Relaxed surfaces of Hf3Si (P42/n)

Miller indices refer to the conventional cell with roughly a = 10.9 Å, c = 5.4 Å. A slab's termination, or an adsorbate's site, needn't be the most stable one. Unless it was free, the lattice is the bulk crystal's, which may come from another functional.

A (310) slab (72 Hf and 24 Si atoms), relaxed in r2SCAN:
96
Lattice="5.3825 0 0 0 34.3006 0 0 0 25.6731" pbc="T T F"
Hf 5.23 15.558 7.72
Hf 0.153 32.708 7.72
Si 2.492 15.647 8.172
Si 2.891 32.798 8.172
Hf 4.104 0.909 8.468
Hf 4.271 11.505 8.466
Hf 1.278 18.059 8.468
Hf 1.111 28.656 8.466
Hf 1.382 13.147 8.804
Hf 4 30.297 8.804
Si 0.149 7.413 9.079
Si 5.234 24.563 9.079
Hf 1.401 9.858 9.165
Hf 3.982 27.008 9.165
Hf 2.752 6.71 9.287
Hf 2.631 23.86 9.287
Si 0.151 2.888 9.633
Si 5.232 20.039 9.633
Hf 1.41 0.424 9.75
Hf 2.828 3.541 9.704
Hf 3.973 17.575 9.75
Hf 2.555 20.691 9.704
Hf 4.01 14.196 9.974
Hf 1.373 31.346 9.974
Hf 4.02 9.143 10.559
Si 2.827 11.724 10.629
Hf 1.11 15.745 10.6
Hf 1.362 26.294 10.559
Si 2.556 28.875 10.629
Hf 4.272 32.895 10.6
Hf 5.287 5.321 10.787
Hf 0.095 22.471 10.787
Hf 0.11 11.786 11.268
Hf 5.272 28.936 11.268
Hf 4.124 1.372 11.601
Si 2.542 5.408 11.633
Hf 1.258 18.522 11.601
Si 2.841 22.558 11.633
Hf 1.292 7.976 11.701
Hf 4.09 25.127 11.701
Hf 1.355 2.875 12.269
Hf 4.028 20.026 12.269
Hf 2.501 13.536 12.638
Si 5.152 14.249 12.57
Hf 3.905 16.696 12.551
Hf 2.882 30.687 12.638
Si 0.231 31.399 12.57
Hf 1.478 33.846 12.551
Hf 2.501 10.474 13.035
Hf 2.882 27.624 13.035
Hf 3.905 7.315 13.122
Si 5.152 9.762 13.104
Hf 1.478 24.465 13.122
Si 0.231 26.912 13.104
Hf 4.028 3.985 13.404
Hf 1.355 21.135 13.404
Si 2.841 1.452 14.041
Hf 1.292 16.034 13.972
Si 2.542 18.603 14.041
Hf 4.09 33.184 13.972
Hf 1.258 5.488 14.072
Hf 4.124 22.638 14.072
Hf 0.11 12.225 14.405
Hf 5.272 29.375 14.405
Hf 0.095 1.54 14.886
Hf 5.287 18.69 14.886
Si 2.827 12.286 15.044
Si 2.556 29.437 15.044
Hf 1.11 8.265 15.073
Hf 4.02 14.867 15.114
Hf 4.272 25.416 15.073
Hf 1.362 32.018 15.114
Hf 4.01 9.815 15.699
Hf 1.373 26.965 15.699
Hf 3.973 6.436 15.923
Hf 1.41 23.586 15.923
Hf 2.555 3.319 15.969
Si 5.232 3.972 16.04
Hf 2.828 20.469 15.969
Si 0.151 21.122 16.04
Hf 2.631 0.15 16.386
Hf 2.752 17.3 16.386
Hf 1.401 14.153 16.508
Hf 3.982 31.303 16.508
Si 0.149 16.598 16.594
Si 5.234 33.748 16.594
Hf 1.382 10.864 16.869
Hf 4 28.014 16.869
Hf 1.278 5.951 17.205
Hf 4.271 12.505 17.207
Hf 4.104 23.102 17.205
Hf 1.111 29.655 17.207
Si 2.492 8.363 17.501
Si 2.891 25.514 17.501
Hf 5.23 8.452 17.953
Hf 0.153 25.603 17.953

A (211) slab (72 Hf and 24 Si atoms), relaxed in r2SCAN:
96
Lattice="12.1089 0 0 -4.7852 14.5135 0 0 0 26.4852" pbc="T T F"
Si 4.437 11.867 7.57
Hf -3.181 12.71 7.998
Hf 2.801 9.837 8.092
Hf 6.846 10.787 8.502
Si 11.266 2.11 8.622
Hf 2.304 6.807 8.735
Hf -0.074 11.862 8.651
Hf 5.842 13.83 8.788
Si 8.004 8.383 9.032
Si -0.322 6.073 9.097
Hf 5.197 8.111 9.135
Hf 1.454 0.778 9.177
Hf 2.597 13.177 9.154
Hf 8.733 1.515 9.328
Hf 0.249 8.702 9.266
Hf 4.694 0.39 9.377
Hf 9.932 4.221 9.908
Hf -2.453 10.443 9.921
Hf 6.184 3.158 10.049
Hf 0.942 3.779 9.987
Hf 7.26 6.073 10.242
Si 1.763 10.8 10.322
Hf 4.609 11.068 10.256
Si -1.947 13.128 10.294
Si 3.384 2.553 10.365
Hf 3.909 5.36 10.698
Hf -2.162 7.383 10.707
Hf 7.533 12.67 10.832
Si 6.816 0.65 11.055
Hf 3.018 8.531 11.159
Hf 11.359 1.383 11.325
Hf 6.987 9.537 11.358
Hf 0.476 12.942 11.544
Hf 0.958 6.43 11.565
Hf 4.427 13.906 11.73
Si 5.46 7.311 11.832
Hf 2.31 0.563 12.112
Hf -0.077 9.727 12.106
Hf 8.336 2.642 12.173
Si 8.907 5.394 12.285
Hf 4.972 1.877 12.624
Si -2.704 9.248 12.634
Hf -0.858 4.101 12.705
Hf 2.824 11.32 12.744
Si 5.663 11.629 12.686
Hf 2.303 3.703 12.837
Hf 6.177 4.727 12.802
Hf -2.218 11.915 12.802
Hf 7.559 7.412 13.648
Hf 3.686 6.387 13.683
Hf 7.295 13.714 13.683
Hf 2.253 14.308 13.741
Hf -1.388 7.014 13.78
Si -0.586 13.999 13.799
Si 0.458 1.867 13.851
Hf 4.89 9.237 13.862
Si 0.955 5.721 14.2
Hf 1.526 8.473 14.312
Hf 9.939 1.387 14.379
Hf 7.552 10.552 14.373
Si 4.402 3.804 14.654
Hf 0.65 11.722 14.756
Hf 8.904 4.685 14.92
Hf 4.601 12.686 14.941
Hf 2.875 1.578 15.127
Hf -1.497 9.731 15.161
Hf 6.844 2.583 15.326
Si 3.046 10.465 15.43
Hf -2.456 12.959 15.653
Hf -0.085 3.732 15.778
Hf 5.953 5.755 15.788
Si 6.478 8.562 16.12
Hf 5.253 0.047 16.229
Si 8.099 0.314 16.163
Hf 2.602 5.042 16.244
Si 7.024 12.5 16.191
Hf 3.678 7.957 16.436
Hf 8.92 7.336 16.499
Hf 0.206 0.672 16.564
Hf -0.07 6.894 16.577
Hf 5.168 10.724 17.108
Hf 9.613 2.413 17.219
Hf 1.129 9.6 17.157
Hf 8.408 10.337 17.308
Hf 2.48 12.451 17.331
Hf 4.665 3.004 17.351
Si 10.184 5.041 17.388
Si 1.858 2.732 17.454
Hf -0.765 11.798 17.697
Hf 7.558 4.307 17.75
Hf 5.151 13.767 17.834
Si -1.404 9.004 17.863
Hf 3.016 0.327 17.983
Hf 7.062 1.278 18.393
Hf -3.851 12.918 18.487
Si 0.64 13.761 18.916

A (121) slab (72 Hf and 24 Si atoms), relaxed in r2SCAN with the first 35 atoms held:
96
Lattice="12.1089 0 0 4.7852 14.5135 0 0 0 25.4784" pbc="T T F"
Hf 10.128 10.438 10.762
Hf 7.274 12.394 10.772
Si 15.164 12.514 11.103
Hf 3.845 5.125 11.348
Hf 4.606 2.104 11.36
Si 9.115 3.15 11.384
Hf 12.328 12.43 11.403
Hf 14.675 7.932 11.552
Hf 7.004 4.882 11.758
Hf 9.351 0.384 11.907
Si 12.564 9.664 11.926
Hf 5.726 7.689 11.962
Hf 4.965 10.71 11.951
Si 6.515 0.3 12.207
Hf 2.297 0.42 12.539
Hf 11.552 2.376 12.548
Hf 10.78 7.726 12.594
Hf 8.014 9.799 12.735
Hf 13.004 5.443 12.877
Hf 9.466 12.866 13.064
Si 8.087 7.091 13.166
Hf 14.38 11.138 13.359
Si 6.823 12.241 13.447
Hf 16.516 13.565 13.363
Si 5.14 3.776 13.467
Hf 7.555 2.453 13.551
Hf 9.692 4.88 13.555
Si 3.876 8.927 13.748
Hf 2.497 3.151 13.85
Hf 11.068 10.574 14.037
Hf 3.949 6.219 14.179
Hf 13.292 8.292 14.32
Hf 4.881 1.084 14.375
Hf 12.52 13.642 14.366
Si 0.663 1.204 14.707
Si 12.576 9.355 7.677
Hf 1.528 1.885 7.758
Hf 9.835 8.942 7.94
Hf 7.395 13.526 7.961
Si 11.653 14.445 7.979
Hf 12.348 4.713 8.098
Hf 4.557 1.586 8.2
Hf 11.59 11.732 8.3
Hf 3.213 4.388 8.366
Si 10.166 6.332 8.359
Hf 2.579 7.448 8.455
Si 8.878 11.398 8.543
Hf 8.433 4.409 8.985
Hf 4.692 11.788 9.011
Hf 14.026 13.689 9.017
Hf 5.702 6.565 9.255
Hf 10.696 2.264 9.402
Si 5.704 3.832 9.493
Si 4.396 9.059 9.742
Hf 11.963 7.857 9.801
Hf 7.064 9.662 9.764
Hf 14.069 10.419 9.769
Si 2.757 0.651 9.932
Hf 7.358 1.655 9.964
Hf 9.859 13.702 9.96
Si 13.626 5.711 10.195
Hf 4.931 14.476 10.319
Hf 1.497 3.021 10.539
Hf 8.701 7.338 10.453
Hf 10.923 5.016 10.701
Hf 9.961 1.132 15.039
Hf 6.959 5.295 14.968
Si 11.505 6.349 15.01
Hf 6.251 8.315 14.961
Hf 4.966 11.088 15.148
Hf 9.364 8.064 15.415
Hf 11.73 3.58 15.536
Si 14.995 12.858 15.488
Hf 8.128 10.926 15.643
Hf 7.342 13.912 15.571
Si 8.872 3.504 15.746
Hf 1.858 5.512 16.057
Hf 4.712 3.554 16.234
Hf 13.118 11.03 16.273
Hf 10.316 13.023 16.253
Hf 3.249 8.79 16.414
Hf 7.09 1.506 16.491
Si 10.497 10.267 16.767
Hf 1.99 2.233 16.883
Hf 9.855 5.584 17.049
Hf 12.113 8.1 17.03
Hf 16.734 14.362 16.955
Si 4.41 0.925 17.054
Hf 4.873 6.354 17.071
Si 7.488 6.953 17.111
Si 6.225 12.148 17.34
Hf 13.784 13.974 17.505
Hf 5.987 9.505 17.567
Hf 10.047 2.392 17.817
Hf 7.266 4.258 17.872
Hf 15.659 11.461 17.877
